Relaxed structures: P63/mmc Cr2AlC(0001) on P-6m2 InSe(0001)

13 cells of Cr2AlC(0001) on 7 of InSe(0001), with [2-750] along [5-4-10]; the film is strained by +4.6% and +4.6% in the plane and −3.7% along its normal. The learned potential PET-MAD placed the film on the substrate, for up to three pairs of terminations. DFT then relaxed up to 6 Å on each side of the interface, with the rest of the substrate held and the rest of the film rigid, and the same atoms of each slab alone.

The interface (26 Al, 26 C, 52 Cr, 56 In and 56 Se atoms), relaxed in r2SCAN+rVV10:
216
Lattice="-2.013 10.4598 0 -8.0519 -6.9732 0 0 0 57.6" pbc="T T F"
Se -8.047 -6.966 7.168
Se -6.034 -3.48 7.168
Se -8.047 0.007 7.168
Se -4.021 0.007 7.168
Se -6.034 3.493 7.168
Se -2.008 3.493 7.168
Se -4.021 6.98 7.168
In -8.047 -4.643 8.44
In -6.034 -1.156 8.44
In -2.008 -1.156 8.44
In -8.047 2.331 8.44
In -4.021 2.331 8.44
In -6.034 5.817 8.44
In -2.008 5.817 8.44
In -8.052 -4.649 11.229
In -6.039 -1.162 11.229
In -2.013 -1.162 11.229
In -8.052 2.324 11.229
In -4.026 2.324 11.229
In -6.039 5.811 11.229
In -2.013 5.811 11.229
Se -6.039 -3.487 12.497
Se -8.052 0 12.497
Se -4.026 0 12.497
Se 0 0 12.497
Se -6.039 3.487 12.497
Se -2.013 3.487 12.497
Se -4.026 6.973 12.497
Se -8.052 -2.324 15.619
Se -4.026 -2.324 15.619
Se -6.039 1.162 15.619
Se -2.013 1.162 15.619
Se -8.052 4.649 15.619
Se -4.026 4.649 15.619
Se -2.013 8.135 15.619
In -6.039 -3.487 16.887
In -8.052 0 16.887
In -4.026 0 16.887
In 0 0 16.887
In -6.039 3.487 16.887
In -2.013 3.487 16.887
In -4.026 6.973 16.887
In -6.039 -3.487 19.674
In -8.052 0 19.674
In -4.026 0 19.674
In 0 0 19.674
In -6.039 3.487 19.674
In -2.013 3.487 19.674
In -4.026 6.973 19.674
Se -8.052 -2.324 20.942
Se -4.026 -2.324 20.942
Se -6.039 1.162 20.942
Se -2.013 1.162 20.942
Se -8.052 4.649 20.942
Se -4.026 4.649 20.942
Se -2.013 8.135 20.942
Se -6.039 -3.487 24.064
Se -8.052 0 24.064
Se -4.026 0 24.064
Se 0 0 24.064
Se -6.039 3.487 24.064
Se -2.013 3.487 24.064
Se -4.026 6.973 24.064
In -8.052 -4.649 25.332
In -6.039 -1.162 25.332
In -2.013 -1.162 25.332
In -8.052 2.324 25.332
In -4.026 2.324 25.332
In -6.039 5.811 25.332
In -2.013 5.811 25.332
In -8.052 -4.649 28.12
In -6.039 -1.162 28.12
In -2.013 -1.162 28.12
In -8.052 2.324 28.12
In -4.026 2.324 28.12
In -6.039 5.811 28.12
In -2.013 5.811 28.12
Se -6.039 -3.487 29.387
Se -8.052 0 29.387
Se -4.026 0 29.387
Se 0 0 29.387
Se -6.039 3.487 29.387
Se -2.013 3.487 29.387
Se -4.026 6.973 29.387
Se -8.052 -2.324 32.509
Se -4.026 -2.324 32.509
Se -6.039 1.162 32.509
Se -2.013 1.162 32.509
Se -8.052 4.649 32.509
Se -4.026 4.649 32.509
Se -2.013 8.135 32.509
In -6.037 -3.477 33.708
In -10.042 3.491 33.711
In -8.123 0.006 33.782
In -3.998 0.005 33.808
In -6.043 3.463 33.793
In -1.988 3.487 33.832
In -4.054 6.91 33.847
In -5.993 -3.589 36.478
In -4.942 0.004 36.49
In -9.92 3.386 36.51
In -5.297 4.075 36.5
In -3.712 7.924 36.506
In -7.744 -0.159 36.563
In -2.349 3.326 36.738
Se -4.085 -2.219 37.773
Se -7.652 4.625 37.814
Se -8.014 -2.489 37.884
Se -1.512 1.082 38.211
Se -3.412 5.673 38.344
Se -9.298 1.312 38.402
Se -5.003 1.907 38.467
Cr -3.982 -2.609 40.176
Cr -7.006 -2.376 40.182
Cr -1.887 4.882 40.217
Cr -7.692 5.309 40.191
Cr -2.93 7.496 40.171
Cr -2.256 -0.125 40.26
Cr -5.203 0.169 40.295
Cr -8.166 0.36 40.322
Cr -0.632 2.095 40.251
Cr -6.378 2.659 40.345
Cr -9.394 2.899 40.286
Cr -4.677 5.143 40.288
Cr -3.594 2.407 40.365
C -5.551 -3.384 41.04
C -8.498 -3.125 41.132
C -3.814 -0.932 41.135
C -6.761 -0.69 41.148
C -7.23 -5.8 41.166
C -6.28 4.421 41.177
C -4.604 6.864 41.152
C -2.901 9.247 41.203
C -2.134 1.48 41.312
C -7.987 2.001 41.305
C -3.348 4.144 41.271
C -1.648 6.548 41.25
C -5.067 1.73 41.435
Cr -7.061 -4.084 42.172
Cr -2.417 -1.938 42.163
Cr -5.382 -1.689 42.152
Cr -8.307 -1.428 42.214
Cr -7.851 3.722 42.241
Cr -6.168 6.139 42.178
Cr -0.705 0.471 42.269
Cr -3.652 0.692 42.315
Cr -6.631 0.974 42.321
Cr -9.581 1.278 42.306
Cr -1.939 3.191 42.252
Cr -4.914 3.5 42.312
Cr -3.199 5.866 42.271
Al -3.983 -2.639 44.257
Al -6.903 -2.395 44.263
Al -2.252 -0.275 44.298
Al -5.22 -0.03 44.299
Al -8.179 0.255 44.303
Al -0.542 2.191 44.279
Al -3.492 2.453 44.305
Al -6.467 2.727 44.304
Al -9.376 2.996 44.299
Al -1.801 4.862 44.291
Al -4.776 5.171 44.294
Al -7.689 5.421 44.269
Al -3.083 7.557 44.29
Cr -7.073 -4.08 46.323
Cr -2.428 -1.935 46.323
Cr -5.37 -1.667 46.323
Cr -8.312 -1.398 46.323
Cr -0.725 0.479 46.323
Cr -3.667 0.747 46.323
Cr -6.609 1.015 46.323
Cr -9.551 1.283 46.323
Cr -1.964 3.161 46.323
Cr -4.906 3.429 46.323
Cr -7.848 3.697 46.323
Cr -3.202 5.843 46.323
Cr -6.144 6.111 46.323
C -7.23 -5.779 47.345
C -5.527 -3.365 47.345
C -8.469 -3.097 47.345
C -3.824 -0.952 47.345
C -6.766 -0.683 47.345
C -2.12 1.462 47.345
C -5.063 1.73 47.345
C -8.005 1.999 47.345
C -3.359 4.144 47.345
C -6.301 4.412 47.345
C -1.656 6.558 47.345
C -4.598 6.826 47.345
C -2.895 9.24 47.345
Cr -3.978 -2.65 48.344
Cr -6.92 -2.382 48.344
Cr -2.274 -0.236 48.344
Cr -5.216 0.032 48.344
Cr -8.159 0.3 48.344
Cr -0.571 2.177 48.344
Cr -3.513 2.446 48.344
Cr -6.455 2.714 48.344
Cr -9.397 2.982 48.344
Cr -1.81 4.859 48.344
Cr -4.752 5.127 48.344
Cr -7.694 5.396 48.344
Cr -3.049 7.541 48.344
Al -7.077 -4.075 50.445
Al -2.432 -1.93 50.445
Al -5.374 -1.662 50.445
Al -8.316 -1.393 50.445
Al -0.729 0.484 50.445
Al -3.671 0.752 50.445
Al -6.613 1.02 50.445
Al -9.555 1.289 50.445
Al -1.968 3.166 50.445
Al -4.91 3.434 50.445
Al -7.852 3.702 50.445
Al -3.206 5.848 50.445
Al -6.148 6.116 50.445

The strained slab of P63/mmc Cr2AlC(0001) alone (26 Al, 26 C and 52 Cr atoms), relaxed in r2SCAN+rVV10:
104
Lattice="-2.013 10.4598 0 -8.0519 -6.9732 0 0 0 24" pbc="T T F"
Cr -3.963 -2.677 6.909
Cr -6.905 -2.409 6.909
Cr -2.26 -0.264 6.909
Cr -5.202 0.004 6.909
Cr -8.144 0.273 6.909
Cr -0.557 2.15 6.909
Cr -3.499 2.418 6.909
Cr -6.441 2.686 6.909
Cr -9.383 2.955 6.909
Cr -1.796 4.832 6.909
Cr -4.738 5.1 6.909
Cr -7.68 5.369 6.909
Cr -3.034 7.514 6.909
C -7.216 -5.806 7.851
C -5.513 -3.392 7.851
C -8.455 -3.124 7.851
C -3.809 -0.978 7.851
C -6.751 -0.71 7.851
C -2.106 1.436 7.851
C -5.048 1.704 7.851
C -7.99 1.972 7.851
C -3.345 4.118 7.851
C -6.287 4.386 7.851
C -1.641 6.531 7.851
C -4.583 6.8 7.851
C -2.88 9.213 7.851
Cr -7.062 -4.106 8.896
Cr -2.417 -1.961 8.896
Cr -5.359 -1.692 8.896
Cr -8.301 -1.424 8.896
Cr -0.714 0.453 8.896
Cr -3.656 0.721 8.896
Cr -6.598 0.99 8.896
Cr -9.54 1.258 8.896
Cr -1.952 3.135 8.896
Cr -4.894 3.403 8.896
Cr -7.836 3.672 8.896
Cr -3.191 5.817 8.896
Cr -6.133 6.085 8.896
Al -3.964 -2.678 10.935
Al -6.907 -2.41 10.935
Al -2.261 -0.264 10.935
Al -5.203 0.004 10.935
Al -8.145 0.272 10.935
Al -0.558 2.149 10.935
Al -3.5 2.418 10.935
Al -6.442 2.686 10.935
Al -9.384 2.954 10.935
Al -1.797 4.831 10.935
Al -4.739 5.1 10.935
Al -7.681 5.368 10.935
Al -3.035 7.513 10.935
Cr -7.062 -4.107 12.971
Cr -2.417 -1.961 12.971
Cr -5.359 -1.693 12.971
Cr -8.301 -1.425 12.971
Cr -0.714 0.453 12.971
Cr -3.656 0.721 12.971
Cr -6.598 0.989 12.971
Cr -9.54 1.257 12.971
Cr -1.952 3.135 12.971
Cr -4.894 3.403 12.971
Cr -7.836 3.671 12.971
Cr -3.191 5.817 12.971
Cr -6.133 6.085 12.971
C -7.219 -5.805 13.993
C -5.516 -3.392 13.993
C -8.458 -3.123 13.993
C -3.813 -0.978 13.993
C -6.755 -0.71 13.993
C -2.109 1.436 13.993
C -5.051 1.704 13.993
C -7.994 1.972 13.993
C -3.348 4.118 13.993
C -6.29 4.386 13.993
C -1.645 6.532 13.993
C -4.587 6.8 13.993
C -2.884 9.214 13.993
Cr -3.966 -2.677 14.992
Cr -6.908 -2.408 14.992
Cr -2.263 -0.263 14.992
Cr -5.205 0.005 14.992
Cr -8.147 0.274 14.992
Cr -0.56 2.151 14.992
Cr -3.502 2.419 14.992
Cr -6.444 2.687 14.992
Cr -9.386 2.956 14.992
Cr -1.799 4.833 14.992
Cr -4.741 5.101 14.992
Cr -7.683 5.369 14.992
Cr -3.037 7.515 14.992
Al -7.066 -4.102 17.093
Al -2.421 -1.956 17.093
Al -5.363 -1.688 17.093
Al -8.305 -1.42 17.093
Al -0.718 0.458 17.093
Al -3.66 0.726 17.093
Al -6.602 0.994 17.093
Al -9.544 1.262 17.093
Al -1.956 3.14 17.093
Al -4.898 3.408 17.093
Al -7.84 3.676 17.093
Al -3.195 5.822 17.093
Al -6.137 6.09 17.093

The interface (26 Al, 26 C, 52 Cr, 56 In and 56 Se atoms), relaxed in r2SCAN+rVV10:
216
Lattice="-2.013 10.4598 0 -8.0519 -6.9732 0 0 0 57.6" pbc="T T F"
Se -8.047 -6.966 7.254
Se -6.034 -3.48 7.254
Se -8.047 0.007 7.254
Se -4.021 0.007 7.254
Se -6.034 3.493 7.254
Se -2.008 3.493 7.254
Se -4.021 6.98 7.254
In -8.047 -4.643 8.526
In -6.034 -1.156 8.526
In -2.008 -1.156 8.526
In -8.047 2.331 8.526
In -4.021 2.331 8.526
In -6.034 5.817 8.526
In -2.008 5.817 8.526
In -8.052 -4.649 11.315
In -6.039 -1.162 11.315
In -2.013 -1.162 11.315
In -8.052 2.324 11.315
In -4.026 2.324 11.315
In -6.039 5.811 11.315
In -2.013 5.811 11.315
Se -6.039 -3.487 12.583
Se -8.052 0 12.583
Se -4.026 0 12.583
Se 0 0 12.583
Se -6.039 3.487 12.583
Se -2.013 3.487 12.583
Se -4.026 6.973 12.583
Se -8.052 -2.324 15.705
Se -4.026 -2.324 15.705
Se -6.039 1.162 15.705
Se -2.013 1.162 15.705
Se -8.052 4.649 15.705
Se -4.026 4.649 15.705
Se -2.013 8.135 15.705
In -6.039 -3.487 16.973
In -8.052 0 16.973
In -4.026 0 16.973
In 0 0 16.973
In -6.039 3.487 16.973
In -2.013 3.487 16.973
In -4.026 6.973 16.973
In -6.039 -3.487 19.761
In -8.052 0 19.761
In -4.026 0 19.761
In 0 0 19.761
In -6.039 3.487 19.761
In -2.013 3.487 19.761
In -4.026 6.973 19.761
Se -8.052 -2.324 21.029
Se -4.026 -2.324 21.029
Se -6.039 1.162 21.029
Se -2.013 1.162 21.029
Se -8.052 4.649 21.029
Se -4.026 4.649 21.029
Se -2.013 8.135 21.029
Se -6.039 -3.487 24.15
Se -8.052 0 24.15
Se -4.026 0 24.15
Se 0 0 24.15
Se -6.039 3.487 24.15
Se -2.013 3.487 24.15
Se -4.026 6.973 24.15
In -8.052 -4.649 25.418
In -6.039 -1.162 25.418
In -2.013 -1.162 25.418
In -8.052 2.324 25.418
In -4.026 2.324 25.418
In -6.039 5.811 25.418
In -2.013 5.811 25.418
In -8.052 -4.649 28.206
In -6.039 -1.162 28.206
In -2.013 -1.162 28.206
In -8.052 2.324 28.206
In -4.026 2.324 28.206
In -6.039 5.811 28.206
In -2.013 5.811 28.206
Se -6.039 -3.487 29.474
Se -8.052 0 29.474
Se -4.026 0 29.474
Se 0 0 29.474
Se -6.039 3.487 29.474
Se -2.013 3.487 29.474
Se -4.026 6.973 29.474
Se -8.052 -2.324 32.595
Se -4.026 -2.324 32.595
Se -6.039 1.162 32.595
Se -2.013 1.162 32.595
Se -8.052 4.649 32.595
Se -4.026 4.649 32.595
Se -2.013 8.135 32.595
In -6.02 -3.477 33.915
In -8.059 -0.014 33.896
In -4.03 0.012 33.883
In -10.042 3.49 33.913
In -6.034 3.528 33.881
In -2.05 3.5 33.903
In -4.016 6.993 33.971
In -1.987 -1.041 35.934
In -5.84 -1.242 36.038
In -7.188 1.972 36.181
In -1.548 5.565 36.209
In -6.987 -5.21 36.273
In -5.243 5.38 36.324
In -2.729 1.935 36.366
Se -4.91 2.967 37.913
Se -0.88 3.275 38.003
Se -3.201 6.715 38.218
Se -5.188 -4.045 38.381
Se -7.375 -0.202 38.363
Se -9.069 2.99 38.365
Se -3.507 -0.913 38.475
Al -9.127 1.085 40.239
Al -1.508 2.992 40.313
Al -4.553 3.212 40.292
Al -7.537 3.493 40.327
Al -2.823 5.692 40.343
Al -4.067 8.323 40.304
Al -6.615 -4.229 40.404
Al -4.901 -1.868 40.425
Al -7.863 -1.568 40.364
Al -0.279 0.269 40.364
Al -3.277 0.502 40.419
Al -6.238 0.777 40.355
Al -5.814 5.951 40.385
Cr -1.71 1.275 42.221
Cr -4.668 1.536 42.238
Cr -7.606 1.807 42.246
Cr -2.964 3.953 42.195
Cr -5.918 4.232 42.221
Cr -1.249 6.373 42.234
Cr -2.506 9.042 42.235
Cr -8.053 -3.275 42.261
Cr -6.343 -0.876 42.299
Cr -8.84 4.506 42.272
Cr -4.22 6.646 42.271
Cr -5.118 -3.543 42.356
Cr -3.416 -1.141 42.365
C -8.222 -4.976 43.285
C -3.571 -2.838 43.347
C -6.519 -2.564 43.328
C -1.862 -0.424 43.299
C -4.809 -0.149 43.325
C -7.758 0.113 43.287
C -3.114 2.265 43.256
C -6.062 2.526 43.268
C -9.003 2.79 43.279
C -1.413 4.676 43.261
C -4.355 4.935 43.26
C -7.294 5.207 43.313
C -2.65 7.346 43.275
Cr -6.694 -4.273 44.333
Cr -7.927 -1.58 44.309
Cr -0.33 0.289 44.294
Cr -3.254 0.594 44.314
Cr -6.208 0.842 44.307
Cr -9.153 1.095 44.289
Cr -1.575 2.978 44.282
Cr -4.507 3.246 44.276
Cr -7.445 3.505 44.297
Cr -2.801 5.639 44.286
Cr -5.732 5.895 44.325
Cr -4.013 8.326 44.328
Cr -4.976 -1.844 44.364
Al -5.125 -3.553 46.34
Al -8.067 -3.285 46.34
Al -3.421 -1.139 46.34
Al -6.363 -0.871 46.34
Al -1.718 1.274 46.34
Al -4.66 1.543 46.34
Al -7.602 1.811 46.34
Al -2.957 3.957 46.34
Al -5.899 4.225 46.34
Al -8.841 4.493 46.34
Al -1.253 6.37 46.34
Al -4.196 6.638 46.34
Al -2.492 9.052 46.34
Cr -6.667 -4.268 48.398
Cr -4.964 -1.854 48.398
Cr -7.906 -1.586 48.398
Cr -0.319 0.292 48.398
Cr -3.261 0.56 48.398
Cr -6.203 0.828 48.398
Cr -9.145 1.096 48.398
Cr -1.558 2.974 48.398
Cr -4.5 3.242 48.398
Cr -7.442 3.51 48.398
Cr -2.796 5.656 48.398
Cr -5.738 5.924 48.398
Cr -4.035 8.338 48.398
C -8.218 -4.983 49.442
C -3.572 -2.838 49.442
C -6.514 -2.57 49.442
C -1.869 -0.424 49.442
C -4.811 -0.156 49.442
C -7.753 0.112 49.442
C -3.108 2.258 49.442
C -6.05 2.526 49.442
C -8.992 2.794 49.442
C -1.405 4.672 49.442
C -4.347 4.94 49.442
C -7.289 5.208 49.442
C -2.643 7.354 49.442
Cr -5.12 -3.554 50.342
Cr -8.062 -3.286 50.342
Cr -3.417 -1.14 50.342
Cr -6.359 -0.872 50.342
Cr -1.714 1.273 50.342
Cr -4.656 1.542 50.342
Cr -7.598 1.81 50.342
Cr -2.952 3.955 50.342
Cr -5.894 4.224 50.342
Cr -8.836 4.492 50.342
Cr -1.249 6.369 50.342
Cr -4.191 6.637 50.342
Cr -2.488 9.051 50.342

The strained slab of P63/mmc Cr2AlC(0001) alone (26 Al, 26 C and 52 Cr atoms), relaxed in r2SCAN+rVV10:
104
Lattice="-2.013 10.4598 0 -8.0519 -6.9732 0 0 0 24" pbc="T T F"
Al -6.647 -4.281 6.988
Al -4.944 -1.867 6.988
Al -7.886 -1.599 6.988
Al -0.299 0.279 6.988
Al -3.241 0.547 6.988
Al -6.183 0.815 6.988
Al -9.125 1.083 6.988
Al -1.538 2.961 6.988
Al -4.48 3.229 6.988
Al -7.422 3.497 6.988
Al -2.776 5.643 6.988
Al -5.718 5.911 6.988
Al -4.015 8.325 6.988
Cr -5.1 -3.562 9.011
Cr -8.042 -3.294 9.011
Cr -3.397 -1.148 9.011
Cr -6.339 -0.88 9.011
Cr -1.694 1.266 9.011
Cr -4.636 1.534 9.011
Cr -7.578 1.802 9.011
Cr -2.933 3.947 9.011
Cr -5.875 4.216 9.011
Cr -8.817 4.484 9.011
Cr -1.229 6.361 9.011
Cr -4.171 6.63 9.011
Cr -2.468 9.043 9.011
C -8.197 -4.994 10.03
C -3.551 -2.848 10.03
C -6.493 -2.58 10.03
C -1.848 -0.435 10.03
C -4.79 -0.166 10.03
C -7.732 0.102 10.03
C -3.087 2.247 10.03
C -6.029 2.516 10.03
C -8.971 2.784 10.03
C -1.383 4.661 10.03
C -4.326 4.929 10.03
C -7.268 5.198 10.03
C -2.622 7.343 10.03
Cr -6.648 -4.281 11.049
Cr -4.945 -1.867 11.049
Cr -7.887 -1.599 11.049
Cr -0.299 0.279 11.049
Cr -3.241 0.547 11.049
Cr -6.183 0.815 11.049
Cr -9.126 1.083 11.049
Cr -1.538 2.961 11.049
Cr -4.48 3.229 11.049
Cr -7.422 3.497 11.049
Cr -2.777 5.643 11.049
Cr -5.719 5.911 11.049
Cr -4.016 8.325 11.049
Al -5.103 -3.565 13.084
Al -8.044 -3.297 13.084
Al -3.399 -1.151 13.084
Al -6.341 -0.883 13.084
Al -1.696 1.263 13.084
Al -4.638 1.531 13.084
Al -7.58 1.799 13.084
Al -2.935 3.945 13.084
Al -5.877 4.213 13.084
Al -8.819 4.481 13.084
Al -1.231 6.359 13.084
Al -4.173 6.627 13.084
Al -2.47 9.041 13.084
Cr -6.645 -4.279 15.142
Cr -4.942 -1.866 15.142
Cr -7.884 -1.598 15.142
Cr -0.297 0.28 15.142
Cr -3.239 0.548 15.142
Cr -6.181 0.816 15.142
Cr -9.123 1.084 15.142
Cr -1.535 2.962 15.142
Cr -4.478 3.23 15.142
Cr -7.42 3.498 15.142
Cr -2.774 5.644 15.142
Cr -5.716 5.912 15.142
Cr -4.013 8.326 15.142
C -8.196 -4.995 16.186
C -3.55 -2.85 16.186
C -6.492 -2.581 16.186
C -1.847 -0.436 16.186
C -4.789 -0.168 16.186
C -7.731 0.101 16.186
C -3.086 2.246 16.186
C -6.028 2.514 16.186
C -8.97 2.783 16.186
C -1.382 4.66 16.186
C -4.324 4.928 16.186
C -7.266 5.196 16.186
C -2.621 7.342 16.186
Cr -5.098 -3.566 17.086
Cr -8.04 -3.298 17.086
Cr -3.395 -1.152 17.086
Cr -6.337 -0.884 17.086
Cr -1.692 1.262 17.086
Cr -4.633 1.53 17.086
Cr -7.576 1.798 17.086
Cr -2.93 3.944 17.086
Cr -5.872 4.212 17.086
Cr -8.814 4.48 17.086
Cr -1.227 6.358 17.086
Cr -4.169 6.626 17.086
Cr -2.466 9.04 17.086
